Relaxed structures: SrPb2O2Cl2

Sheets with different numbers of layers were taken from layered SrPb2O2Cl2, stacked as in the bulk. Each sheet stands free in vacuum, and its atoms and in-plane lattice relaxed.

SrPb2O2Cl2 (C2/m), relaxed in rVV10:
{"group": "C2/m", "cell": {"a": 13.383, "b": 3.939, "c": 8.034, "beta": 125.99}, "sites": [["Cl", "4i", 0.0692, 0.5, 0.8206], ["O", "4i", 0.2036, 0, 0.3296], ["Pb", "4i", 0.1753, 0, 0.5894], ["Sr", "2a", 0, 0, 0]]}

A sheet of SrPb2O2Cl2 (C2/m), 1 layer, relaxed in r2SCAN+rVV10:
7
Lattice="6.9679 -0.0067 0 -1.0843 3.7398 0 0 0 17.0708" pbc="T T F"
Cl 5.702 1.653 6.58
Pb 2.589 2.778 7.042
O 2.302 0.668 8.05
Sr 0 0 8.535
O 3.581 3.066 9.02
Pb 3.295 0.955 10.029
Cl 0.182 2.08 10.491

A sheet of SrPb2O2Cl2 (C2/m), 1 layer, relaxed in rVV10:
7
Lattice="7.0316 -0.0157 0 -1.099 3.7903 0 0 0 17.0708" pbc="T T F"
Cl 5.772 1.673 6.558
Pb 2.62 2.814 7.012
O 2.307 0.669 8.021
Sr 0 0 8.535
O 3.625 3.106 9.05
Pb 3.312 0.96 10.059
Cl 0.161 2.101 10.513

A sheet of SrPb2O2Cl2 (C2/m), 2 layers, relaxed in r2SCAN+rVV10:
14
Lattice="6.9795 -0.0009 0 -1.083 3.7352 0 0 0 23.4744" pbc="T T F"
Cl 5.704 1.654 6.565
Pb 2.567 2.769 7.028
O 2.274 0.659 8.033
Sr 5.877 3.729 8.515
O 3.579 3.062 9
Pb 3.314 0.961 10.022
Cl 0.043 2.037 10.538
Cl 3.472 3.031 12.936
Pb 1.283 0.372 13.453
O -0.065 2.006 14.475
Sr 4.617 1.339 14.959
O 2.323 0.674 15.441
Pb 0.947 2.299 16.446
Cl 4.79 3.413 16.909

A sheet of SrPb2O2Cl2 (C2/m), 2 layers, relaxed in rVV10:
14
Lattice="7.0492 -0.0083 0 -1.0978 3.7861 0 0 0 23.4744" pbc="T T F"
Cl 5.784 1.677 6.554
Pb 2.606 2.808 7.013
O 2.291 0.664 8.021
Sr 5.943 3.776 8.519
O 3.641 3.108 9.035
Pb 3.363 0.975 10.067
Cl 0.028 2.06 10.567
Cl 3.516 3.072 12.908
Pb 1.279 0.371 13.408
O -0.097 2.024 14.439
Sr 4.65 1.348 14.956
O 2.351 0.682 15.453
Pb 0.939 2.324 16.462
Cl 4.809 3.447 16.921

A sheet of SrPb2O2Cl2 (C2/m), 3 layers, relaxed in r2SCAN+rVV10:
21
Lattice="6.9844 0.001 0 -1.0828 3.7343 0 0 0 29.878" pbc="T T F"
Cl 5.698 1.652 6.561
Pb 2.562 2.767 7.025
O 2.267 0.657 8.03
Sr 5.874 3.727 8.509
O 3.575 3.061 8.996
Pb 3.307 0.959 10.018
Cl 0.035 2.034 10.531
Cl 3.471 3.03 12.923
Pb 1.254 0.364 13.439
O -0.097 1.996 14.458
Sr 4.601 1.334 14.939
O 2.314 0.671 15.42
Pb 0.964 2.304 16.439
Cl 4.649 3.372 16.955
Cl 2.182 0.633 19.347
Pb 5.895 1.709 19.86
O 4.545 3.342 20.881
Sr 2.246 2.675 21.369
O -0.049 2.01 21.848
Pb 5.558 3.636 22.853
Cl 3.504 1.016 23.317

A sheet of SrPb2O2Cl2 (C2/m), 3 layers, relaxed in rVV10:
21
Lattice="7.0564 -0.0051 0 -1.0972 3.7841 0 0 0 29.878" pbc="T T F"
Cl 5.785 1.677 6.546
Pb 2.606 2.807 7.007
O 2.289 0.664 8.016
Sr 5.947 3.775 8.512
O 3.643 3.107 9.029
Pb 3.361 0.974 10.061
Cl 0.03 2.06 10.558
Cl 3.525 3.073 12.901
Pb 1.254 0.364 13.408
O -0.118 2.017 14.442
Sr 4.647 1.347 14.939
O 2.356 0.683 15.436
Pb 0.985 2.337 16.47
Cl 4.672 3.406 16.977
Cl 2.209 0.64 19.32
Pb 5.934 1.721 19.817
O 4.554 3.372 20.849
Sr 2.251 2.704 21.366
O -0.051 2.036 21.862
Pb 5.591 3.672 22.871
Cl 3.509 1.018 23.332
